Relaxed structures from a DFT study of gaseous C2F5Br; name: bromopentafluoroethane

They can include metastable forms and fragments. An ion may have rearranged or come apart. Learned potentials proposed many of the starting structures.

The neutral form of the molecule with SMILES FC(F)(F)C(F)(F)Br (1 Br, 2 C and 5 F atoms, singlet), relaxed in ωB97X-D3(BJ):
8
pbc="F F F"
F -1.306 0.71 1.024
C -0.801 -0.011 0.022
F -1.203 -1.273 0.156
F -1.259 0.475 -1.129
C 0.75 0.074 0.067
F 1.166 -0.392 1.249
F 1.108 1.359 -0.034
Br 1.546 -0.941 -1.355

The cation of the molecule with SMILES FC(F)(F)C(F)(F)Br (1 Br, 2 C and 5 F atoms, charge +1, doublet), relaxed in ωB97X-D3(BJ):
8
pbc="F F F"
F -1.661 0.364 0.77
C -0.827 -0.118 -0.125
F -0.88 -1.444 -0.155
F -1.063 0.383 -1.318
C 0.619 0.292 0.327
F 0.967 -0.128 1.487
F 0.964 1.507 0.092
Br 1.88 -0.857 -1.078

The anion of the molecule with SMILES FC(F)(F)C(F)(F)Br (1 Br, 2 C and 5 F atoms, charge -1, doublet), relaxed in ωB97X-D3(BJ):
8
pbc="F F F"
F -1.129 -1.401 0.724
C -0.768 -0.193 0.189
F -1.467 -0.064 -0.945
F -1.183 0.738 1.055
C 0.722 -0.084 -0.066
F 1.107 -1.064 -0.914
F 1.392 -0.242 1.097
Br 1.325 2.311 -1.14

The neutral form of the molecule with SMILES F[C](Br)C(F)(F)F (1 Br, 2 C and 4 F atoms, doublet), relaxed in ωB97X-D3(BJ):
7
pbc="F F F"
F 1.187 1.415 0.178
C 0.816 0.211 -0.231
Br 2.027 -1.153 0.062
C -0.659 -0.059 -0.046
F -0.99 -0.173 1.254
F -1.008 -1.191 -0.66
F -1.373 0.949 -0.557

The cation of the molecule with SMILES F[C](Br)C(F)(F)F (1 Br, 2 C and 4 F atoms, charge +1, singlet), relaxed in ωB97X-D3(BJ):
7
pbc="F F F"
F 1.22 1.306 0.303
C 0.825 0.185 -0.102
Br 1.942 -0.934 -0.878
C -0.705 -0.098 0.126
F -0.949 0.108 1.403
F -0.979 -1.333 -0.22
F -1.353 0.766 -0.632

The anion of the molecule with SMILES F[C](Br)C(F)(F)F (1 Br, 2 C and 4 F atoms, charge -1, singlet), relaxed in ωB97X-D3(BJ):
7
pbc="F F F"
F 1.072 1.488 0.066
C 0.714 0.323 -0.654
Br 2.041 -1.069 -0.001
C -0.59 -0.093 0
F -0.647 -0.193 1.365
F -1.034 -1.28 -0.472
F -1.555 0.824 -0.304

The neutral form of the molecule with SMILES F[C](F)C(F)(F)Br (1 Br, 2 C and 4 F atoms, doublet), relaxed in ωB97X-D3(BJ):
7
pbc="F F F"
F -1.37 -1.196 0.415
C -0.942 -0.085 -0.147
F -1.182 -0.061 -1.441
C 0.455 0.334 0.25
F 0.722 1.536 -0.273
F 0.534 0.411 1.583
Br 1.783 -0.937 -0.386

The cation of the molecule with SMILES F[C](F)C(F)(F)Br (1 Br, 2 C and 4 F atoms, charge +1, singlet), relaxed in ωB97X-D3(BJ):
7
pbc="F F F"
F -1.534 -1.008 -0.067
C -0.683 -0.193 -0.471
F -0.764 0.166 -1.662
C 0.425 0.319 0.44
F 0.839 1.506 0.063
F 0.052 0.299 1.698
Br 1.666 -1.089 -0.001

The anion of the molecule with SMILES F[C](F)C(F)(F)Br (1 Br, 2 C and 4 F atoms, charge -1, singlet), relaxed in ωB97X-D3(BJ):
7
pbc="F F F"
F -1.393 -1.141 0.462
C -0.806 -0.138 -0.166
F -1.158 -0.053 -1.435
C 0.046 0.682 0.412
F 0.632 1.683 -0.213
F 0.395 0.593 1.681
Br 2.285 -1.627 -0.741
